Relaxed structures from a DFT study of F on O's site in amorphous In-Ga oxide (In:Ga = 3:1)

They can include metastable forms and reference structures, such as a clean host or a free molecule. Learned potentials proposed many of the starting structures, and made any amorphous part.

A periodic cell (FGa18In54O107, charge +1), relaxed in r2SCAN:
180
Lattice="13.2832 0 0 0 13.2832 0 0 0 13.2832" pbc="T T T"
O 13.18 0.406 0.045
O 7.944 12.459 0.014
In 10.872 2.063 0.134
In 0.702 2.618 0.108
O 6.955 4.749 0.062
O 5.135 2.293 0.248
O 10.255 11.484 0.246
O 3.994 4.776 0.287
O 12.989 5.178 0.271
O 12.875 11.104 0.298
O 5.721 7.516 0.385
In 12.207 7.189 0.736
O 5.181 12.653 0.959
Ga 9.299 12.819 1.205
In 9.489 5.428 1.311
Ga 11.341 10.259 1.253
In 3.807 1.057 1.416
O 2.165 12.946 1.439
O 3.065 8.795 1.468
Ga 8.402 8.841 1.5
O 12.244 2.864 1.587
In 6.639 3.379 1.632
O 10.565 0.74 1.712
O 7.519 1.485 1.655
O 6.872 9.784 1.777
In 2.924 10.992 1.858
O 1.714 3.168 2.036
In 0.143 12.547 2.035
O 8.606 7.139 2.126
In 5.145 8.493 2.119
In 3.24 4.709 2.343
F 12.366 8.732 2.299
O 11.305 6.117 2.396
O 9.872 9.546 2.412
In 13.048 4.673 2.456
O 1.434 5.887 2.469
In 6.401 11.669 2.46
O 8.17 4.491 2.684
O 4.971 3.586 2.82
O 1.186 10.861 2.846
O 11.774 11.396 2.773
O 4.01 6.614 2.949
O 4.606 10.56 2.927
O 8.562 12.306 2.874
In 2.134 7.749 3.05
O 3.358 1.149 3.416
In 11.608 1.859 3.381
O 13.279 0.625 3.693
In 7.932 0.991 3.717
In 10.621 7.826 3.699
In 7.535 6.178 3.777
O 6.214 7.891 3.881
O 6.093 13.155 3.882
In 1.614 2.293 4.018
In 10.057 11.231 3.985
O 9.748 2.057 4.18
O 12.89 3.455 4.249
In 13.179 10.084 4.16
O 0.59 8.116 4.328
O 3.533 8.639 4.547
Ga 4.434 0.218 4.557
Ga 4.609 7.039 4.697
O 8.794 7.734 4.842
Ga 4.432 10.255 4.832
O 7.079 2.529 4.894
In 5.131 3.487 4.904
O 2.982 3.892 4.863
O 5.71 5.551 4.935
O 11.302 9.548 4.869
O 6.297 10.412 4.954
Ga 7.35 8.868 5.23
O 11.387 6.692 5.296
O 3.719 11.963 5.257
In 8.987 3.44 5.485
O 8.769 10.379 5.478
O 8.276 5.331 5.574
O 11 12.301 5.699
O 0.495 11.284 5.761
In 13.087 0.004 5.881
O 8.245 0.201 5.891
O 4.586 1.559 5.859
O 1.49 1.452 5.967
In 13.259 7.164 6.055
O 11.781 1.676 6.249
O 3.576 6.689 6.328
In 7.304 11.681 6.299
In 12.421 3.685 6.412
O 0.616 5.223 6.457
In 9.73 6.614 6.591
In 2.619 4.878 6.732
O 6.503 7.944 6.656
In 10.506 10.238 6.719
O 4.292 9.794 6.751
In 10.075 0.604 6.913
In 6.699 1.579 6.884
Ga 3.05 1.692 6.917
O 10.483 4.461 6.873
In 6.537 5.794 6.907
O 5.929 3.72 7.009
Ga 3.119 8.358 7.035
O 1.306 8.641 7.002
Ga 0.693 10.378 7.333
O 5.87 12.814 7.285
O 8.767 2.362 7.389
In 3.929 11.829 7.364
O 10.191 8.388 7.694
O 3.136 3.229 7.933
O 7.442 10.465 8.04
O 13.13 12.856 8.021
O 12.592 6.931 8.11
O 3.245 0.378 8.161
O 8.32 5.992 8.181
O 12.306 10.074 8.152
O 9.902 11.693 8.17
In 5.823 9.171 8.33
O 2.07 11.105 8.287
O 12.96 3.771 8.548
In 9.174 4.072 8.607
O 5.431 5.77 8.756
Ga 11.677 8.363 8.785
O 6.207 1.668 8.922
O 3.743 8.346 8.85
Ga 0.152 5.548 8.962
In 5.472 3.576 9.105
O 2.069 5.438 9.068
O 10.763 0.861 9.17
O 4.812 11.103 9.226
In 11.655 12.044 9.203
In 1.52 13.153 9.186
Ga 8.539 11.066 9.349
In 5.843 13.011 9.518
O 6.87 8.179 9.837
In 12.148 2.35 9.895
In 2.115 3.374 9.862
O 7.376 4.246 9.885
Ga 7.186 6.297 9.856
O 7.918 12.72 9.914
O 0.891 1.686 10.028
In 3.87 6.549 9.966
In 3.007 10.223 10.002
O 10.288 3.597 10.315
In 9.151 0.941 10.58
O 11.533 8.41 10.566
O 4.087 3.487 10.679
O 12.964 5.649 10.744
O 9.344 10.37 10.824
O 2.407 12.268 10.787
O 1.417 9.367 10.97
O 12.384 11.604 11.032
O 8.606 6.302 11.113
O 5.658 6.35 11.265
O 5.311 13.263 11.5
O 4.297 9.398 11.568
In 9.804 8.002 11.672
In 8.227 4.129 11.775
O 2.942 6.827 11.777
In 6.245 8.508 11.828
In 12.855 9.575 11.829
O 6.654 10.568 11.85
O 7.965 2.003 11.858
In 11.44 4.788 11.895
O 12.315 2.829 11.993
O 1.835 3.87 12.001
O 10.588 0.485 12.053
In 1.194 5.888 12.218
In 4.849 11.438 12.345
Ga 8.417 10.863 12.365
Ga 3.707 3.21 12.493
Ga 11.795 12.423 12.6
In 1.787 12.856 12.614
In 2.585 8.739 12.669
O 10.542 6.402 12.93
O 8.428 8.977 12.939
In 6.59 0.799 12.985
O 2.623 1.626 12.965
Ga 5.429 5.806 13.012
O 0.63 7.862 13.057
O 2.904 11 13.072
O 9.82 3.861 13.201
O 11.294 8.944 13.179

A periodic cell (FGa18In54O107, charge +1), relaxed in HSE06:
180
Lattice="13.2832 0 0 0 13.2832 0 0 0 13.2832" pbc="T T T"
O 6.923 4.716 0.035
O 13.187 0.398 0.056
In 10.873 2.08 0.126
In 0.701 2.615 0.103
O 5.122 2.269 0.249
O 3.989 4.762 0.279
O 13.001 5.182 0.271
O 12.897 11.105 0.296
O 10.291 11.496 0.272
O 5.699 7.512 0.381
In 12.22 7.189 0.73
O 5.209 12.652 0.956
Ga 9.318 12.812 1.206
In 9.517 5.44 1.322
Ga 11.365 10.259 1.261
In 3.815 1.019 1.4
O 2.172 12.923 1.446
O 3.06 8.782 1.466
Ga 8.419 8.844 1.524
O 12.248 2.872 1.572
In 6.63 3.386 1.629
O 10.525 0.791 1.709
O 7.491 1.499 1.667
O 6.887 9.772 1.825
In 2.91 10.961 1.863
O 1.704 3.175 2.041
In 0.152 12.544 2.049
O 8.626 7.139 2.139
In 5.149 8.486 2.124
In 3.243 4.706 2.329
F 12.383 8.726 2.301
O 11.322 6.125 2.392
O 9.894 9.543 2.428
In 13.062 4.669 2.45
O 1.444 5.875 2.492
In 6.401 11.661 2.463
O 8.16 4.516 2.654
O 4.986 3.631 2.828
O 11.782 11.402 2.777
O 4.605 10.558 2.916
O 1.187 10.873 2.864
O 8.578 12.314 2.876
O 4.008 6.607 2.953
In 2.145 7.733 3.057
O 3.382 1.15 3.394
In 11.598 1.875 3.355
O 13.255 0.637 3.68
In 7.934 0.994 3.712
In 10.626 7.841 3.708
In 7.54 6.177 3.777
O 6.218 7.871 3.878
O 6.107 13.143 3.877
In 1.619 2.282 3.999
In 10.072 11.237 3.992
O 9.754 2.054 4.208
O 12.868 3.454 4.237
In 13.194 10.082 4.174
O 0.616 8.127 4.338
Ga 4.446 0.219 4.547
O 3.559 8.638 4.528
Ga 4.61 7.03 4.699
O 8.796 7.737 4.846
Ga 4.443 10.253 4.831
O 7.079 2.522 4.896
In 5.136 3.491 4.906
O 2.989 3.864 4.87
O 11.313 9.568 4.872
O 5.708 5.55 4.957
O 6.304 10.399 4.97
Ga 7.346 8.856 5.235
O 11.39 6.727 5.303
O 3.746 11.962 5.257
In 8.969 3.439 5.493
O 8.78 10.391 5.481
O 8.273 5.331 5.563
O 10.991 12.32 5.708
O 4.592 1.559 5.846
O 0.479 11.298 5.764
In 13.082 0.015 5.881
O 8.238 0.205 5.916
O 1.502 1.425 5.922
In 13.265 7.171 6.055
O 11.798 1.683 6.294
O 3.545 6.69 6.317
In 7.309 11.678 6.302
In 12.4 3.704 6.398
O 0.607 5.226 6.42
In 9.726 6.614 6.579
In 2.597 4.873 6.702
O 6.498 7.934 6.659
In 10.508 10.236 6.719
O 4.285 9.791 6.752
In 10.075 0.631 6.892
In 6.695 1.577 6.884
Ga 3.046 1.697 6.889
O 10.468 4.472 6.853
In 6.539 5.786 6.914
O 5.937 3.714 7.018
Ga 3.11 8.359 7.039
O 1.306 8.661 6.985
Ga 0.694 10.396 7.336
O 5.874 12.805 7.286
O 8.77 2.378 7.389
In 3.933 11.83 7.362
O 10.209 8.379 7.677
O 3.097 3.233 7.9
O 7.432 10.466 8.041
O 13.148 12.844 8.026
O 3.226 0.376 8.126
O 12.628 6.951 8.118
O 12.309 10.074 8.146
O 8.318 5.986 8.177
O 9.92 11.663 8.189
In 5.815 9.172 8.315
O 2.078 11.107 8.288
O 12.905 3.803 8.525
In 9.183 4.081 8.606
O 5.43 5.754 8.764
O 3.738 8.343 8.844
Ga 11.682 8.366 8.782
O 6.186 1.659 8.907
Ga 0.144 5.548 8.973
In 5.499 3.574 9.117
O 2.057 5.423 9.079
O 10.762 0.868 9.191
O 4.801 11.115 9.227
In 11.668 12.056 9.193
In 1.529 13.179 9.181
Ga 8.543 11.055 9.342
In 5.856 13.007 9.513
O 6.822 8.175 9.834
In 12.14 2.38 9.879
In 2.138 3.377 9.852
O 7.39 4.249 9.892
Ga 7.183 6.302 9.86
In 3.863 6.554 9.95
O 7.922 12.709 9.909
O 0.883 1.725 9.967
In 2.993 10.242 10.005
O 10.307 3.646 10.305
In 9.163 0.893 10.611
O 11.51 8.423 10.561
O 4.093 3.446 10.671
O 12.963 5.647 10.752
O 9.284 10.344 10.834
O 2.362 12.284 10.795
O 1.411 9.404 10.994
O 12.33 11.589 11.033
O 8.588 6.322 11.125
O 5.635 6.35 11.264
O 5.35 13.237 11.5
O 4.263 9.405 11.556
O 2.922 6.83 11.748
In 9.801 8.001 11.689
O 7.979 1.995 11.849
In 8.23 4.126 11.778
In 6.183 8.489 11.813
In 12.841 9.578 11.821
In 11.447 4.791 11.899
O 6.617 10.517 11.947
O 12.315 2.832 11.986
O 1.839 3.858 11.997
O 10.597 0.491 12.076
In 1.195 5.875 12.207
Ga 8.387 10.838 12.379
In 4.844 11.444 12.359
Ga 3.704 3.19 12.491
Ga 11.801 12.42 12.612
In 1.777 12.839 12.634
In 2.572 8.729 12.662
O 10.554 6.402 12.929
In 6.604 0.8 12.991
O 2.61 1.615 12.978
Ga 5.42 5.798 13.007
O 0.636 7.842 13.045
O 8.47 8.987 12.976
O 2.921 11.007 13.084
O 9.82 3.876 13.199
O 11.32 8.944 13.187
O 7.976 12.464 13.279

A periodic cell (FGa18In54O107, charge -1), relaxed in r2SCAN:
180
Lattice="13.2832 0 0 0 13.2832 0 0 0 13.2832" pbc="T T T"
In 0.792 2.595 0.011
In 11.037 2.044 0.077
O 6.95 4.699 0.055
O 7.858 12.395 0.143
O 5.089 2.283 0.218
O 12.874 11.134 0.218
O 10.243 11.555 0.237
O 4.016 4.76 0.293
O 12.91 5.202 0.316
O 5.693 7.511 0.438
O 5.083 12.673 0.928
In 12.121 7.265 0.994
Ga 11.362 10.336 1.235
Ga 9.296 12.891 1.211
In 3.636 1.233 1.442
O 2.087 13.036 1.357
O 12.571 2.702 1.481
In 9.518 5.17 1.466
O 3.008 8.818 1.516
In 6.566 3.32 1.608
Ga 8.427 8.776 1.554
O 10.47 0.909 1.712
O 7.465 1.435 1.668
O 2.077 2.889 1.927
O 6.908 9.741 1.888
In 2.895 11.092 1.899
In 0.085 12.705 2.047
O 8.69 7.045 2.146
F 12.718 9.169 2.143
In 5.105 8.536 2.157
In 3.252 4.633 2.348
In 6.414 11.71 2.323
O 9.894 9.589 2.389
In 12.892 4.678 2.461
O 1.412 5.716 2.516
O 7.971 4.429 2.743
O 11.727 11.535 2.721
O 4.92 3.431 2.831
O 10.852 4.323 2.854
O 3.982 6.547 2.939
O 4.615 10.609 2.912
O 8.583 12.331 2.878
In 2.099 7.64 3.007
O 1.229 11.176 2.999
In 11.525 2.127 3.299
O 3.298 0.967 3.463
In 10.689 7.82 3.619
O 13.163 0.728 3.712
In 7.909 0.951 3.74
In 7.514 6.194 3.762
O 6.196 7.867 3.892
O 6.105 13.085 3.873
In 1.618 2.233 4.008
In 10.065 11.241 3.971
In 13.223 10.118 4.107
O 13.072 3.434 4.275
O 0.589 8.121 4.281
O 3.566 8.623 4.435
O 9.808 1.833 4.452
Ga 4.459 0.147 4.569
Ga 4.581 7.013 4.685
O 8.823 7.756 4.81
O 11.334 9.581 4.822
Ga 4.442 10.222 4.829
O 7.09 2.526 4.875
In 5.139 3.457 4.909
O 3.004 3.839 4.886
O 5.676 5.528 4.948
O 6.287 10.361 5.03
Ga 7.366 8.849 5.237
In 8.992 3.511 5.342
O 11.412 6.699 5.265
O 3.741 11.907 5.301
O 8.784 10.383 5.479
O 8.25 5.366 5.566
O 10.989 12.332 5.714
O 0.461 11.283 5.762
In 13.092 0.023 5.851
O 8.174 0.174 5.92
O 4.63 1.512 5.863
O 1.549 1.367 5.963
In 13.261 7.204 6.047
O 3.541 6.692 6.314
O 11.907 1.722 6.423
In 12.456 3.742 6.385
O 0.639 5.273 6.442
In 7.313 11.635 6.352
In 9.737 6.628 6.549
In 10.07 0.765 6.664
In 2.619 4.854 6.718
O 6.53 7.918 6.675
In 10.533 10.236 6.697
O 10.494 4.487 6.812
O 4.268 9.718 6.759
Ga 3.084 1.649 6.917
In 6.717 1.571 6.883
In 6.525 5.785 6.916
O 5.926 3.707 7.013
O 1.292 8.661 6.986
Ga 3.086 8.321 7.1
O 8.755 2.425 7.301
Ga 0.664 10.409 7.341
O 5.864 12.772 7.321
In 3.935 11.772 7.39
O 10.186 8.378 7.665
O 3.127 3.203 7.923
O 13.178 12.777 7.996
O 12.593 6.955 8.116
O 12.293 10.051 8.146
O 7.418 10.427 8.088
O 3.281 0.348 8.184
O 8.319 5.997 8.176
O 9.879 11.575 8.207
In 5.808 9.126 8.341
O 2.079 11.064 8.293
O 12.98 3.822 8.548
In 9.178 4.082 8.557
O 5.423 5.766 8.774
Ga 11.64 8.364 8.799
O 6.246 1.651 8.927
O 3.714 8.291 8.896
Ga 0.145 5.589 8.997
O 10.736 0.879 9.139
In 5.491 3.56 9.104
O 2.062 5.443 9.071
In 11.617 12.11 9.14
O 4.799 11.039 9.249
In 1.535 13.138 9.181
Ga 8.543 11.004 9.393
In 5.86 12.973 9.507
In 12.117 2.378 9.832
In 2.084 3.379 9.839
O 7.377 4.25 9.881
Ga 7.201 6.288 9.874
O 6.847 8.163 9.875
O 0.871 1.683 9.966
In 3.851 6.488 10.027
In 2.972 10.163 10.013
O 7.917 12.667 9.96
O 10.258 3.598 10.276
In 9.122 0.954 10.544
O 4.076 3.553 10.642
O 11.473 8.381 10.581
O 12.922 5.697 10.766
O 2.394 12.214 10.784
O 9.269 10.31 10.904
O 1.365 9.337 10.989
O 12.322 11.578 10.961
O 8.627 6.269 11.129
O 5.649 6.346 11.304
O 5.286 13.234 11.464
O 4.237 9.386 11.609
O 7.872 1.962 11.819
In 8.234 4.083 11.771
O 2.884 6.836 11.812
In 9.795 7.952 11.784
In 12.796 9.55 11.839
O 12.358 2.889 11.902
In 11.408 4.83 11.942
In 6.194 8.499 11.864
O 10.551 0.498 12.017
O 1.845 3.935 11.978
O 6.579 10.551 11.96
In 1.112 5.928 12.278
In 4.752 11.447 12.341
Ga 3.709 3.227 12.447
Ga 8.356 10.83 12.433
Ga 11.759 12.411 12.522
In 1.704 12.806 12.584
In 2.508 8.745 12.72
O 2.625 1.595 12.762
In 6.522 0.759 12.986
O 8.377 8.941 12.997
Ga 5.451 5.798 13.053
O 10.492 6.359 13.109
O 0.55 7.851 13.13
O 2.827 10.979 13.116
O 13.104 0.41 13.226
O 9.832 3.769 13.154
O 11.247 8.956 13.204

A periodic cell (FGa18In54O107, charge -1), relaxed in HSE06:
180
Lattice="13.2832 0 0 0 13.2832 0 0 0 13.2832" pbc="T T T"
O 6.908 4.671 0.021
In 11.02 2.077 0.118
O 7.91 12.417 0.096
O 5.062 2.26 0.24
O 12.914 11.124 0.202
O 4.006 4.752 0.277
O 12.91 5.207 0.319
O 10.289 11.545 0.271
O 5.662 7.51 0.419
O 5.125 12.66 0.924
In 12.13 7.265 0.987
Ga 11.402 10.326 1.241
Ga 9.334 12.882 1.195
In 3.616 1.207 1.436
O 2.1 12.996 1.372
O 12.589 2.691 1.477
In 9.541 5.192 1.472
O 3.001 8.793 1.512
In 6.554 3.34 1.606
Ga 8.451 8.784 1.567
O 10.441 0.945 1.745
O 7.437 1.465 1.668
O 2.082 2.888 1.937
O 6.92 9.73 1.911
In 2.874 11.037 1.905
O 8.677 7.044 2.132
F 12.765 9.177 2.143
In 0.106 12.7 2.082
In 5.112 8.521 2.152
In 3.253 4.635 2.318
In 6.409 11.687 2.333
In 12.912 4.66 2.444
O 9.92 9.587 2.4
O 1.417 5.704 2.526
O 7.968 4.459 2.711
O 11.748 11.533 2.721
O 4.937 3.505 2.845
O 10.88 4.317 2.816
O 3.968 6.544 2.946
O 4.609 10.585 2.899
O 8.591 12.339 2.861
In 2.1 7.626 3.013
O 1.241 11.174 3.033
In 11.529 2.137 3.298
O 3.318 0.989 3.457
In 10.725 7.816 3.621
O 13.158 0.737 3.715
In 7.889 0.956 3.708
In 7.519 6.201 3.752
O 6.101 13.079 3.849
O 6.192 7.851 3.886
In 1.624 2.242 4.009
In 10.072 11.228 3.952
In 13.237 10.11 4.127
O 13.065 3.428 4.275
O 0.611 8.121 4.297
O 3.576 8.62 4.444
O 9.796 1.867 4.451
Ga 4.464 0.15 4.561
Ga 4.576 7.005 4.686
O 8.831 7.76 4.796
O 11.345 9.591 4.822
Ga 4.454 10.216 4.827
O 7.083 2.522 4.864
In 5.139 3.468 4.916
O 3.008 3.811 4.921
O 5.673 5.534 4.97
O 6.299 10.352 5.028
Ga 7.372 8.839 5.234
O 11.417 6.727 5.292
O 3.768 11.904 5.3
In 8.946 3.518 5.365
O 8.795 10.393 5.477
O 8.244 5.381 5.552
O 10.98 12.343 5.678
O 0.441 11.293 5.773
In 13.1 0.031 5.86
O 8.142 0.175 5.887
O 1.556 1.357 5.94
O 4.637 1.511 5.856
In 13.27 7.203 6.06
O 3.517 6.69 6.312
In 7.315 11.63 6.344
O 11.903 1.716 6.428
In 12.431 3.748 6.38
O 0.627 5.267 6.43
In 10.051 0.794 6.501
In 9.729 6.633 6.537
In 2.6 4.854 6.712
O 6.538 7.919 6.676
In 10.538 10.235 6.692
O 10.469 4.484 6.79
O 4.274 9.723 6.76
In 6.708 1.567 6.879
Ga 3.084 1.661 6.899
In 6.526 5.787 6.92
O 5.948 3.706 7.015
O 1.296 8.676 6.971
Ga 3.085 8.33 7.089
O 8.76 2.414 7.294
Ga 0.666 10.418 7.347
O 5.873 12.761 7.32
In 3.938 11.778 7.388
O 10.201 8.372 7.649
O 3.112 3.21 7.907
O 13.19 12.785 8.008
O 12.629 6.975 8.134
O 12.295 10.051 8.135
O 7.418 10.436 8.084
O 3.26 0.346 8.154
O 8.317 5.984 8.169
O 9.909 11.561 8.211
In 5.806 9.141 8.325
O 2.086 11.068 8.291
O 12.912 3.844 8.525
In 9.186 4.077 8.556
O 5.414 5.75 8.773
Ga 11.644 8.371 8.795
O 6.199 1.645 8.9
O 3.708 8.299 8.883
Ga 0.135 5.579 9.004
In 5.509 3.563 9.109
O 2.051 5.423 9.08
In 11.621 12.149 9.141
O 4.792 11.053 9.245
In 1.54 13.167 9.184
O 10.778 0.887 9.295
Ga 8.555 11.017 9.376
In 5.872 12.975 9.504
In 2.123 3.381 9.842
O 0.881 1.727 9.929
In 12.123 2.416 9.85
O 7.386 4.251 9.881
Ga 7.198 6.292 9.871
O 6.8 8.158 9.862
O 7.927 12.678 9.936
In 3.842 6.51 10.002
In 2.961 10.184 10.013
O 10.277 3.679 10.277
In 9.141 0.897 10.631
O 4.09 3.498 10.646
O 11.452 8.395 10.576
O 12.927 5.675 10.774
O 2.346 12.225 10.791
O 9.223 10.314 10.9
O 1.36 9.37 11.006
O 12.267 11.582 10.969
O 8.597 6.295 11.142
O 5.622 6.349 11.29
O 5.323 13.205 11.468
O 4.209 9.392 11.592
O 7.867 1.965 11.815
In 8.233 4.087 11.769
O 2.861 6.833 11.776
In 9.797 7.947 11.797
In 6.14 8.485 11.84
In 12.785 9.561 11.825
O 12.34 2.879 11.922
In 11.409 4.831 11.944
O 1.845 3.916 11.985
O 6.549 10.503 12.042
O 10.513 0.491 12.146
In 1.111 5.911 12.273
Ga 8.333 10.812 12.435
In 4.757 11.448 12.362
Ga 3.702 3.201 12.453
Ga 11.766 12.41 12.549
In 1.683 12.756 12.612
In 2.496 8.73 12.708
O 2.606 1.571 12.777
In 6.526 0.76 13.003
Ga 5.435 5.792 13.033
O 8.421 8.955 13.019
O 10.505 6.36 13.096
O 0.562 7.826 13.122
O 2.85 10.97 13.128
O 13.12 0.392 13.249
O 9.821 3.79 13.156
O 11.278 8.953 13.207
In 0.785 2.567 13.28
